Relaxed surfaces of AlIn3As4 (Amm2)

Miller indices refer to the conventional cell with roughly a = 4.2 Å, b = 8.5 Å, c = 12.0 Å. A slab's termination, or an adsorbate's site, needn't be the most stable one. Unless it was free, the lattice is the bulk crystal's, which may come from another functional.

A (100) slab (3 Al, 12 As and 9 In atoms), relaxed in r2SCAN with the first 8 atoms held:
24
Lattice="7.3484 0 0 -2.4534 6.9268 0 0 0 24.9376" pbc="T T F"
Al 7.342 0.004 11.409
As 2.338 0.832 11.409
In 2.451 3.461 11.409
As 4.892 4.445 11.409
In 3.674 0.013 13.529
As 6.219 0.798 13.529
In 6.109 3.459 13.529
As 1.217 4.333 13.529
As 2.439 0.707 6.915
As 5.043 4.392 6.915
In 2.777 3.231 7.536
Al -2.121 6.692 7.732
In 3.625 0.031 9.205
In 6.076 3.499 9.205
As 1.201 4.344 9.27
As 6.176 0.829 9.356
As 2.309 0.853 15.645
As 4.862 4.466 15.645
Al 7.312 0.026 15.653
In 2.399 3.498 15.772
In -0.879 3.256 17.299
In 1.532 6.669 17.299
As 6.345 0.709 17.813
As 1.38 4.218 18.131

A (010) slab (3 Al, 12 As and 9 In atoms), relaxed in r2SCAN:
24
Lattice="4.239 0 0 0 12.0023 0 0 0 27.0835" pbc="T T F"
As 0 7.106 7.031
In 2.12 8.375 7.655
As 2.12 4.602 9.071
As 2.12 10.591 9.111
Al 0 5.919 9.256
In 0 11.89 9.784
In 2.12 3.296 11.286
As 0 7.536 11.258
In 2.12 9.079 11.441
As 0 1.675 11.601
Al 0 0.141 13.542
As 2.12 4.641 13.542
In 0 6.186 13.542
As 2.12 10.761 13.542
As 0 1.675 15.482
In 2.12 9.079 15.642
In 2.12 3.296 15.797
As 0 7.536 15.825
In 0 11.89 17.3
Al 0 5.919 17.827
As 2.12 4.602 18.013
As 2.12 10.591 17.972
In 2.12 8.375 19.428
As 0 7.106 20.053

A (124) slab (5 Al, 20 As and 15 In atoms), relaxed in r2SCAN with the first 8 atoms held:
40
Lattice="8.4834 0 0 -0.0038 11.9925 0 0 0 23.0025" pbc="T T F"
As 0.006 10.56 11.412
Al 2.131 3 11.502
In 6.367 3.007 11.497
As 0.1 4.434 11.503
In 2.121 8.996 11.51
In 6.376 8.989 11.507
As 4.248 10.495 11.503
As 4.162 4.499 11.591
As 0.017 4.67 6.903
As 4.248 4.609 6.966
As 4.384 10.62 7.014
As 8.377 10.753 7.234
In 2.101 3.346 7.705
In 6.405 3.34 7.654
In 2.135 9.471 7.711
Al 6.377 9.479 7.851
In 0.012 5.927 9.258
In 4.25 5.912 9.291
As 6.369 7.512 9.293
In 4.247 11.974 9.3
As 6.468 1.412 9.404
As 2.134 7.463 9.353
Al 0.007 11.979 9.371
As 2.041 1.464 9.527
As 2.13 1.543 13.535
Al 4.242 5.95 13.649
As 2.219 7.374 13.588
As 6.279 7.415 13.641
As 6.379 1.5 13.67
In 0.012 5.934 13.726
In 0.01 11.938 13.695
In 4.25 11.956 13.731
Al 6.338 9.325 15.17
In 2.133 3.486 15.277
In 6.371 3.492 15.332
In 2.165 9.319 15.319
As 4.245 4.884 15.871
As 8.367 10.474 15.914
As 4.382 10.542 15.985
As 0.02 4.74 16.115

A (001) slab (6 Al, 24 As and 18 In atoms), relaxed in r2SCAN with the first 28 atoms held:
48
Lattice="8.4781 0 0 0 8.4818 0 0 0 32.3434" pbc="T T F"
As 0 2.029 11.608
As 4.239 2.029 11.608
As 0 6.453 11.608
As 4.239 6.453 11.608
In 2.12 2.131 13.171
In 6.359 2.131 13.171
In 2.12 6.351 13.171
In 6.359 6.351 13.171
As 2.12 0 14.673
As 6.359 0 14.673
As 2.12 4.241 14.797
As 6.359 4.241 14.797
In 0 0 16.183
In 4.239 0 16.183
Al 0 4.241 16.172
Al 4.239 4.241 16.172
As 0 2.212 17.609
As 4.239 2.212 17.609
As 0 6.27 17.609
As 4.239 6.27 17.609
In 2.12 2.11 19.172
In 6.359 2.11 19.172
In 2.12 6.372 19.172
In 6.359 6.372 19.172
As 2.12 4.241 20.674
As 6.359 4.241 20.674
As 2.12 0 20.798
As 6.359 0 20.798
In 6.359 2.088 8.359
As 2.12 3.912 8.423
As 6.359 4.57 8.423
In 2.12 6.393 8.359
As 2.12 0.351 8.818
As 6.359 8.131 8.818
In 0 4.241 10.092
In 4.239 4.241 10.092
Al 0 0 10.21
Al 4.239 0 10.21
Al 0 0 22.163
Al 4.239 0 22.163
In 0 4.241 22.228
In 4.239 4.241 22.228
As 0.347 1.973 23.713
As 3.892 1.973 23.713
As 4.586 6.509 23.713
As 8.131 6.509 23.713
In 6.359 1.913 23.968
In 2.12 6.569 23.968
